Relaxed structures: Pnma Ni2Si(101) on R-3m Bi2GeTe4(0001)

2 cells of Ni2Si(101) on 4 of Bi2GeTe4(0001), with [010] along [10-10]; the film is strained by +1.5% and +1.4% in the plane and −1.7% along its normal. The learned potential PET-MAD placed the film on the substrate, for up to three pairs of terminations. DFT then relaxed up to 6 Å on each side of the interface, with the rest of the substrate held and the rest of the film rigid, and the same atoms of each slab alone.

The interface (16 Bi, 8 Ge, 48 Ni, 24 Si and 32 Te atoms), relaxed in r2SCAN+rVV10:
128
Lattice="0 7.5043 0 -8.6652 0 0 0 0 51.2" pbc="T T F"
Te -6.496 1.252 6.765
Te -2.163 1.252 6.765
Te -8.662 5.005 6.765
Te -4.33 5.005 6.765
Bi -8.66 0.002 8.508
Bi -4.327 0.002 8.508
Bi -6.493 3.754 8.508
Bi -2.161 3.754 8.508
Te -8.663 2.503 10.616
Te -4.331 2.503 10.616
Te -6.497 6.255 10.616
Te -2.164 6.255 10.616
Ge -6.499 1.251 12.253
Ge -2.166 1.251 12.253
Ge -4.333 5.003 12.253
Ge 0 5.003 12.253
Te -4.333 0 13.9
Te 0 0 13.9
Te -6.499 3.752 13.9
Te -2.166 3.752 13.9
Bi -4.333 2.501 15.993
Bi 0 2.501 15.993
Bi -6.499 6.254 15.993
Bi -2.166 6.254 15.993
Te -6.499 1.251 17.738
Te -2.166 1.251 17.738
Te -4.333 5.003 17.738
Te 0 5.003 17.738
Te -4.333 0 20.86
Te 0 0 20.86
Te -6.499 3.752 20.86
Te -2.166 3.752 20.86
Bi -4.333 2.501 22.606
Bi 0 2.501 22.606
Bi -6.499 6.254 22.606
Bi -2.166 6.254 22.606
Te -6.499 1.251 24.698
Te -2.166 1.251 24.698
Te -4.333 5.003 24.698
Te 0 5.003 24.698
Ge -4.333 0 26.345
Ge 0 0 26.345
Ge -6.499 3.752 26.345
Ge -2.166 3.752 26.345
Te -2.222 6.269 27.932
Te -4.259 2.451 27.951
Te -8.641 2.553 27.973
Te -6.553 6.268 27.995
Bi -0.047 5.073 29.652
Bi -2.173 1.239 29.934
Bi -6.525 1.3 30.756
Bi -5.669 4.358 30.873
Te -4.215 7.127 31.377
Te -2.929 3.646 31.74
Te -0.357 7.1 32.252
Te -8.591 3.315 32.601
Si -6.147 1.43 33.46
Si -6.151 5.238 33.522
Ni -4.466 3.367 33.76
Ni -4.453 7.102 33.822
Ni -8.49 1.334 34.125
Ni -1.922 3.33 34.137
Ni -8.431 5.324 34.071
Ni -1.862 7.102 34.239
Si -3.188 1.445 34.436
Si -3.17 5.258 34.474
Ni -6.845 3.319 34.644
Ni -6.774 7.098 34.719
Ni -5.167 1.496 35.534
Ni -5.146 5.227 35.569
Si -0.203 3.339 35.731
Si -0.159 7.095 35.766
Ni -1.528 1.488 36.021
Ni -1.492 5.207 36.003
Ni -3.495 3.358 36.12
Ni -3.512 7.121 36.131
Ni -7.584 1.494 36.447
Ni -7.572 5.195 36.434
Si -5.836 3.355 36.7
Si -5.794 7.117 36.742
Si -3.313 1.489 37.477
Si -3.296 5.233 37.466
Ni -1.541 3.356 37.726
Ni -1.546 7.103 37.709
Ni -5.632 1.497 38.07
Ni -5.628 5.225 38.072
Ni -7.583 3.358 38.176
Ni -7.593 7.106 38.153
Si -0.29 5.233 38.349
Si -0.293 1.48 38.353
Ni -3.976 7.109 38.648
Ni -3.97 3.364 38.651
Ni -2.284 1.482 39.525
Ni -2.284 5.234 39.525
Si -5.955 3.362 39.831
Si -5.955 7.114 39.831
Ni -7.316 1.486 39.983
Ni -0.615 3.361 40.023
Ni -7.316 5.238 39.983
Ni -0.615 7.114 40.023
Ni -4.709 1.485 40.407
Ni -4.709 5.237 40.407
Si -2.937 3.359 40.688
Si -2.937 7.111 40.688
Si -0.493 1.486 41.364
Si -0.493 5.238 41.364
Ni -7.404 3.363 41.678
Ni -7.404 7.115 41.678
Ni -2.823 1.483 42.018
Ni -2.823 5.235 42.018
Ni -4.717 3.364 42.141
Ni -4.717 7.116 42.141
Si -6.048 1.487 42.464
Ni -1.184 3.361 42.495
Si -6.048 5.24 42.464
Ni -1.184 7.113 42.495
Ni -8.095 1.486 43.4
Ni -8.095 5.238 43.4
Ni -4.351 1.488 43.931
Ni -6.428 3.361 43.925
Si -3.085 3.364 43.874
Ni -4.351 5.24 43.931
Ni -6.428 7.113 43.925
Si -3.085 7.116 43.874
Ni -1.708 1.486 44.209
Ni -1.708 5.238 44.209
Si -0.061 3.362 44.491
Si -0.061 7.115 44.491

The strained slab of Pnma Ni2Si(101) alone (48 Ni and 24 Si atoms), relaxed in r2SCAN+rVV10:
72
Lattice="0 7.5043 0 -8.6652 0 0 0 0 24" pbc="T T F"
Si -6.243 1.485 6.583
Si -6.243 5.237 6.583
Ni -4.626 3.361 6.795
Ni -4.626 7.113 6.795
Ni -2.019 3.361 7.046
Ni -2.019 7.113 7.046
Ni -8.503 1.485 7.101
Si -3.268 1.485 7.059
Ni -8.503 5.237 7.101
Si -3.268 5.237 7.06
Ni -6.864 3.361 7.676
Ni -6.864 7.113 7.676
Si -0.3 3.361 8.479
Si -0.3 7.113 8.479
Ni -5.117 1.484 8.563
Ni -5.117 5.237 8.563
Ni -1.669 1.485 8.8
Ni -1.669 5.237 8.8
Ni -3.523 3.36 9.026
Ni -3.523 7.112 9.026
Ni -7.617 1.485 9.392
Ni -7.616 5.237 9.392
Si -5.836 3.361 9.682
Si -5.835 7.113 9.682
Si -3.317 1.484 10.375
Si -3.317 5.236 10.375
Ni -1.516 3.36 10.56
Ni -1.516 7.113 10.56
Ni -5.656 1.485 11.032
Ni -5.656 5.237 11.032
Ni -7.607 3.361 11.097
Ni -7.607 7.113 11.097
Si -0.323 1.485 11.265
Si -0.323 5.237 11.265
Ni -3.975 3.36 11.558
Ni -3.976 7.112 11.558
Ni -2.317 1.482 12.445
Ni -2.317 5.234 12.445
Si -5.988 3.362 12.751
Si -5.988 7.114 12.751
Ni -7.348 1.485 12.903
Ni -0.647 3.361 12.943
Ni -7.348 5.237 12.903
Ni -0.647 7.113 12.943
Ni -4.741 1.485 13.327
Ni -4.741 5.237 13.327
Si -2.969 3.359 13.608
Si -2.969 7.111 13.608
Si -0.525 1.486 14.284
Si -0.525 5.238 14.284
Ni -7.436 3.363 14.599
Ni -7.436 7.115 14.599
Ni -2.855 1.482 14.938
Ni -2.855 5.235 14.938
Ni -4.749 3.363 15.061
Ni -4.749 7.115 15.061
Si -6.08 1.487 15.384
Ni -1.216 3.36 15.415
Si -6.08 5.239 15.384
Ni -1.216 7.113 15.415
Ni -8.127 1.486 16.32
Ni -8.127 5.238 16.32
Ni -6.461 3.361 16.845
Si -3.117 3.364 16.794
Ni -6.461 7.113 16.845
Si -3.117 7.116 16.794
Ni -4.383 1.488 16.851
Ni -4.383 5.24 16.851
Ni -1.74 1.486 17.129
Ni -1.74 5.238 17.129
Si -0.093 3.362 17.411
Si -0.093 7.114 17.411

The interface (16 Bi, 8 Ge, 48 Ni, 24 Si and 32 Te atoms), relaxed in r2SCAN+rVV10:
128
Lattice="0 7.5043 0 -8.6652 0 0 0 0 51.2" pbc="T T F"
Te -6.496 1.252 6.73
Te -2.163 1.252 6.73
Te -8.662 5.005 6.73
Te -4.33 5.005 6.73
Bi -8.66 0.002 8.473
Bi -4.327 0.002 8.473
Bi -6.493 3.754 8.473
Bi -2.161 3.754 8.473
Te -8.663 2.503 10.581
Te -4.331 2.503 10.581
Te -6.497 6.255 10.581
Te -2.164 6.255 10.581
Ge -6.499 1.251 12.218
Ge -2.166 1.251 12.218
Ge -4.333 5.003 12.218
Ge 0 5.003 12.218
Te -4.333 0 13.865
Te 0 0 13.865
Te -6.499 3.752 13.865
Te -2.166 3.752 13.865
Bi -4.333 2.501 15.957
Bi 0 2.501 15.957
Bi -6.499 6.254 15.957
Bi -2.166 6.254 15.957
Te -6.499 1.251 17.703
Te -2.166 1.251 17.703
Te -4.333 5.003 17.703
Te 0 5.003 17.703
Te -4.333 0 20.825
Te 0 0 20.825
Te -6.499 3.752 20.825
Te -2.166 3.752 20.825
Bi -4.333 2.501 22.57
Bi 0 2.501 22.57
Bi -6.499 6.254 22.57
Bi -2.166 6.254 22.57
Te -6.499 1.251 24.663
Te -2.166 1.251 24.663
Te -4.333 5.003 24.663
Te 0 5.003 24.663
Ge -4.333 0 26.31
Ge 0 0 26.31
Ge -6.499 3.752 26.31
Ge -2.166 3.752 26.31
Te -8.655 2.522 27.914
Te -4.401 2.47 27.896
Te -2.117 6.29 27.997
Te -6.472 6.222 28.062
Bi -6.502 1.339 30.048
Bi -2.19 1.418 30.011
Bi -4.23 4.908 30.006
Bi -0.014 4.973 30.082
Te -4.294 7.476 31.605
Te -0.171 0.024 31.725
Te -6.29 3.78 31.936
Te -2.227 3.752 32.291
Ni -4.31 3.767 33.838
Ni -4.219 0.006 34.007
Ni -0.63 0.005 34.237
Si -8.024 1.88 34.344
Ni -2.615 1.949 34.301
Ni -2.601 5.587 34.295
Ni -0.638 3.763 34.374
Si -8.019 5.643 34.352
Ni -6.754 3.757 34.555
Ni -6.752 0.013 34.739
Si -5.046 1.883 34.886
Si -5.062 5.643 34.885
Si -2.518 0.013 35.599
Si -2.595 3.768 35.676
Ni -0.844 1.858 36.063
Ni -0.845 5.663 36.067
Ni -4.872 0.009 36.342
Ni -4.896 3.766 36.295
Ni -6.831 1.91 36.411
Ni -6.834 5.615 36.417
Si -8.187 0.01 36.615
Si -8.196 3.762 36.583
Ni -3.223 1.876 36.857
Ni -3.22 5.654 36.862
Ni -1.55 0.013 37.727
Ni -1.533 3.763 37.735
Si -5.188 1.888 38.03
Si -5.189 5.636 38.031
Ni -6.537 0.012 38.239
Ni -6.545 3.763 38.233
Ni -8.529 1.888 38.32
Ni -8.528 5.644 38.321
Ni -3.936 0.009 38.639
Ni -3.936 3.76 38.619
Si -2.182 1.886 38.905
Si -2.179 5.641 38.907
Si -8.352 0.016 39.678
Si -8.352 3.768 39.678
Ni -6.622 1.887 39.959
Ni -6.622 5.639 39.959
Ni -2.03 0.01 40.282
Ni -3.978 1.878 40.348
Ni -2.03 3.762 40.282
Ni -3.978 5.63 40.348
Si -5.345 0.007 40.523
Si -5.345 3.759 40.523
Ni -0.347 1.891 40.845
Ni -0.347 5.643 40.845
Ni -7.29 0.01 41.699
Ni -7.29 3.763 41.699
Si -2.351 1.888 42.025
Si -2.351 5.64 42.025
Ni -3.722 0.01 42.156
Ni -5.611 1.885 42.22
Ni -3.722 3.762 42.156
Ni -5.611 5.637 42.22
Ni -0.996 0.013 42.472
Ni -0.996 3.765 42.472
Si -7.974 1.887 42.932
Si -7.974 5.64 42.932
Si -5.353 0.012 43.833
Si -5.353 3.764 43.833
Ni -3.794 1.886 43.917
Ni -3.794 5.639 43.917
Ni -7.954 0.011 44.225
Ni -1.245 1.888 44.156
Ni -7.954 3.763 44.225
Ni -1.245 5.64 44.156
Si -2.493 0.012 44.294
Si -2.493 3.764 44.294
Ni -6.352 1.889 44.535
Ni -6.352 5.641 44.535

The strained slab of Pnma Ni2Si(101) alone (48 Ni and 24 Si atoms), relaxed in r2SCAN+rVV10:
72
Lattice="0 7.5043 0 -8.6652 0 0 0 0 24" pbc="T T F"
Ni -4.229 0.016 6.709
Ni -4.229 3.768 6.709
Si -8.066 1.892 6.916
Si -8.066 5.645 6.916
Ni -0.645 0.017 7.108
Ni -2.613 1.892 7.065
Ni -0.645 3.769 7.108
Ni -2.613 5.644 7.065
Ni -6.805 0.016 7.354
Si -5.2 1.892 7.402
Ni -6.805 3.768 7.354
Si -5.2 5.644 7.402
Si -2.617 0.016 8.327
Si -2.617 3.768 8.327
Ni -0.853 1.893 8.77
Ni -0.853 5.645 8.77
Ni -4.947 0.016 9.035
Ni -4.947 3.768 9.035
Ni -6.854 1.893 9.08
Ni -6.854 5.645 9.08
Si -8.21 0.017 9.282
Si -8.21 3.769 9.282
Ni -3.239 1.892 9.599
Ni -3.239 5.644 9.599
Ni -1.56 0.018 10.423
Ni -1.56 3.77 10.423
Si -5.234 1.891 10.697
Si -5.234 5.644 10.697
Ni -6.589 0.017 10.928
Ni -6.589 3.769 10.928
Ni -8.547 1.897 11.019
Ni -8.547 5.649 11.019
Ni -3.967 0.013 11.32
Ni -3.967 3.765 11.32
Si -2.195 1.893 11.611
Si -2.195 5.645 11.611
Si -8.38 0.023 12.374
Si -8.38 3.775 12.374
Ni -6.651 1.893 12.655
Ni -6.651 5.646 12.655
Ni -2.059 0.017 12.979
Ni -4.007 1.885 13.044
Ni -2.059 3.769 12.979
Ni -4.007 5.637 13.044
Si -5.374 0.013 13.22
Si -5.374 3.765 13.22
Ni -0.376 1.897 13.541
Ni -0.376 5.649 13.541
Ni -7.319 0.017 14.395
Ni -7.319 3.769 14.395
Si -2.38 1.894 14.722
Si -2.38 5.646 14.722
Ni -3.75 0.017 14.853
Ni -5.639 1.892 14.917
Ni -3.75 3.769 14.853
Ni -5.639 5.644 14.917
Ni -1.025 0.019 15.168
Ni -1.025 3.772 15.168
Si -8.003 1.894 15.628
Si -8.003 5.646 15.628
Si -5.381 0.019 16.529
Si -5.381 3.771 16.529
Ni -3.823 1.893 16.614
Ni -3.823 5.645 16.614
Ni -7.983 0.018 16.921
Ni -1.274 1.895 16.853
Ni -7.983 3.77 16.921
Ni -1.274 5.647 16.853
Si -2.522 0.018 16.99
Si -2.522 3.771 16.99
Ni -6.38 1.895 17.231
Ni -6.38 5.647 17.231

The interface (16 Bi, 8 Ge, 48 Ni, 24 Si and 32 Te atoms), relaxed in r2SCAN+rVV10:
128
Lattice="0 7.5043 0 -8.6652 0 0 0 0 51.84" pbc="T T F"
Te -6.496 1.252 6.787
Te -2.163 1.252 6.787
Te -8.662 5.005 6.787
Te -4.33 5.005 6.787
Bi -8.66 0.002 8.53
Bi -4.327 0.002 8.53
Bi -6.493 3.754 8.53
Bi -2.161 3.754 8.53
Te -8.663 2.503 10.637
Te -4.331 2.503 10.637
Te -6.497 6.255 10.637
Te -2.164 6.255 10.637
Ge -6.499 1.251 12.274
Ge -2.166 1.251 12.274
Ge -4.333 5.003 12.274
Ge 0 5.003 12.274
Te -4.333 0 13.921
Te 0 0 13.921
Te -6.499 3.752 13.921
Te -2.166 3.752 13.921
Bi -4.333 2.501 16.014
Bi 0 2.501 16.014
Bi -6.499 6.254 16.014
Bi -2.166 6.254 16.014
Te -6.499 1.251 17.76
Te -2.166 1.251 17.76
Te -4.333 5.003 17.76
Te 0 5.003 17.76
Te -4.333 0 20.881
Te 0 0 20.881
Te -6.499 3.752 20.881
Te -2.166 3.752 20.881
Bi -4.333 2.501 22.627
Bi 0 2.501 22.627
Bi -6.499 6.254 22.627
Bi -2.166 6.254 22.627
Te -6.499 1.251 24.72
Te -2.166 1.251 24.72
Te -4.333 5.003 24.72
Te 0 5.003 24.72
Ge -4.333 0 26.367
Ge 0 0 26.367
Ge -6.499 3.752 26.367
Ge -2.166 3.752 26.367
Te -0.033 2.526 27.945
Te -4.386 2.446 28.042
Te -6.426 6.296 28.016
Te -2.112 6.19 28.07
Bi -2.077 1.184 30.057
Bi -6.644 1.381 30.075
Bi -4.346 4.922 30.079
Bi -8.502 5.058 30.156
Te -4.484 0.024 31.628
Te -1.955 3.737 31.782
Te -0.119 7.466 32.072
Te -6.331 3.836 32.284
Ni -4.318 0.06 34.102
Si -3.038 1.918 34.189
Ni -6.448 2.047 34.212
Ni -4.34 3.816 34.198
Ni -6.422 5.622 34.206
Si -3.034 5.706 34.187
Ni -1.653 0.058 34.376
Ni -1.702 3.809 34.355
Si -0.006 1.945 34.719
Si -8.643 5.697 34.731
Si -6.191 0.074 35.471
Si -6.196 3.828 35.61
Ni -4.531 1.922 35.887
Ni -4.528 5.711 35.886
Ni -8.519 0.074 36.083
Ni -8.532 3.82 36.068
Ni -1.825 1.947 36.186
Ni -1.82 5.699 36.182
Si -3.177 0.067 36.361
Si -3.171 3.821 36.353
Ni -6.892 1.923 36.7
Ni -6.892 5.725 36.702
Ni -5.156 0.067 37.573
Ni -5.113 3.819 37.602
Si -0.189 1.954 37.839
Si -0.189 5.697 37.84
Ni -1.524 0.078 38.014
Ni -1.528 3.832 38.014
Ni -3.463 1.936 38.114
Ni -3.462 5.704 38.112
Ni -7.58 0.069 38.419
Ni -7.563 3.823 38.407
Si -5.794 1.939 38.725
Si -5.793 5.699 38.727
Si -3.338 0.068 39.467
Si -3.338 3.82 39.467
Ni -1.587 1.967 39.757
Ni -1.587 5.719 39.757
Ni -5.661 0.064 40.09
Ni -5.661 3.816 40.09
Ni -7.602 1.937 40.152
Ni -7.602 5.69 40.152
Si -0.315 0.075 40.306
Si -0.315 3.827 40.306
Ni -3.971 1.944 40.677
Ni -3.971 5.696 40.677
Ni -2.286 0.073 41.498
Ni -2.286 3.825 41.498
Si -5.988 1.945 41.835
Si -5.988 5.697 41.835
Ni -7.371 0.068 41.983
Ni -0.601 1.946 41.98
Ni -7.371 3.82 41.983
Ni -0.601 5.698 41.98
Ni -4.652 0.069 42.315
Ni -4.652 3.821 42.315
Si -2.908 1.947 42.793
Si -2.908 5.699 42.793
Si -0.667 0.071 43.324
Si -0.667 3.823 43.324
Ni -7.436 1.945 43.725
Ni -7.436 5.697 43.725
Ni -4.86 1.945 43.972
Ni -4.86 5.698 43.972
Ni -2.917 0.07 44.078
Ni -2.917 3.823 44.078
Si -6.119 0.07 44.158
Si -6.119 3.822 44.158
Ni -1.2 1.946 44.472
Ni -1.2 5.698 44.472
Ni -8.162 0.071 45.127
Ni -8.162 3.823 45.127

The strained slab of Pnma Ni2Si(101) alone (48 Ni and 24 Si atoms), relaxed in r2SCAN+rVV10:
72
Lattice="0 7.5043 0 -8.6652 0 0 0 0 25.6" pbc="T T F"
Si -2.997 1.933 7.203
Si -3.001 5.685 7.201
Ni -4.234 0.057 7.414
Ni -4.234 3.809 7.414
Ni -6.83 1.933 7.642
Ni -6.818 5.685 7.636
Ni -1.777 0.054 7.697
Si -0.374 1.933 7.747
Ni -1.777 3.813 7.697
Si -0.36 5.685 7.772
Si -6.137 0.058 8.719
Si -6.137 3.807 8.719
Ni -4.59 1.933 8.984
Ni -4.59 5.685 8.985
Ni -8.406 0.068 9.07
Ni -8.406 3.798 9.07
Ni -1.932 1.934 9.42
Ni -1.935 5.687 9.42
Si -3.254 0.059 9.583
Si -3.254 3.809 9.583
Ni -6.858 5.684 10.048
Ni -6.851 1.932 10.057
Ni -5.176 0.054 10.793
Ni -5.176 3.806 10.793
Si -0.227 1.935 10.953
Si -0.229 5.688 10.953
Ni -1.549 0.062 11.158
Ni -1.549 3.815 11.158
Ni -3.522 1.931 11.303
Ni -3.525 5.683 11.304
Ni -7.635 0.054 11.602
Ni -7.635 3.809 11.601
Si -5.782 1.929 11.993
Si -5.789 5.681 11.987
Si -3.371 0.055 12.652
Si -3.371 3.807 12.652
Ni -1.62 1.954 12.942
Ni -1.62 5.706 12.942
Ni -5.694 0.051 13.275
Ni -7.636 1.925 13.337
Ni -5.694 3.803 13.275
Ni -7.636 5.677 13.337
Si -0.348 0.062 13.491
Si -0.348 3.814 13.491
Ni -4.005 1.931 13.862
Ni -4.005 5.683 13.862
Ni -2.32 0.06 14.684
Ni -2.32 3.812 14.684
Si -6.021 1.932 15.02
Si -6.021 5.684 15.02
Ni -7.405 0.055 15.168
Ni -0.635 1.933 15.166
Ni -7.405 3.807 15.168
Ni -0.635 5.685 15.166
Ni -4.685 0.056 15.5
Ni -4.685 3.808 15.5
Si -2.941 1.934 15.979
Si -2.941 5.686 15.979
Si -0.701 0.058 16.509
Si -0.701 3.81 16.509
Ni -7.469 1.932 16.91
Ni -7.469 5.684 16.91
Ni -4.893 1.933 17.157
Ni -4.893 5.685 17.157
Si -6.152 0.057 17.343
Ni -2.95 0.058 17.264
Si -6.152 3.809 17.343
Ni -2.95 3.81 17.264
Ni -1.234 1.933 17.657
Ni -1.234 5.685 17.657
Ni -8.196 0.058 18.313
Ni -8.196 3.81 18.313
